Relaxed crystal structures

La6WO12 (R-3), relaxed in r2SCAN:
{"group": "R-3", "cell": {"a": 10.305, "c": 9.935}, "sites": [["La", "18f", 0.0477, 0.7916, 0.6487], ["W", "3a", 0, 0, 0], ["O", "18f", 0.0372, 0.8095, 0.4045], ["O", "18f", 0.04, 0.8649, 0.8937]]}

MgNb2O6 (Pbcn), relaxed in r2SCAN:
{"group": "Pbcn", "cell": {"a": 14.218, "b": 5.716, "c": 5.028}, "sites": [["Mg", "4c", 0, 0.1655, 0.25], ["Nb", "8d", 0.1597, 0.3161, 0.748], ["O", "8d", 0.0793, 0.1154, 0.5904], ["O", "8d", 0.0958, 0.3948, 0.0714], ["O", "8d", 0.2444, 0.375, 0.4202]]}
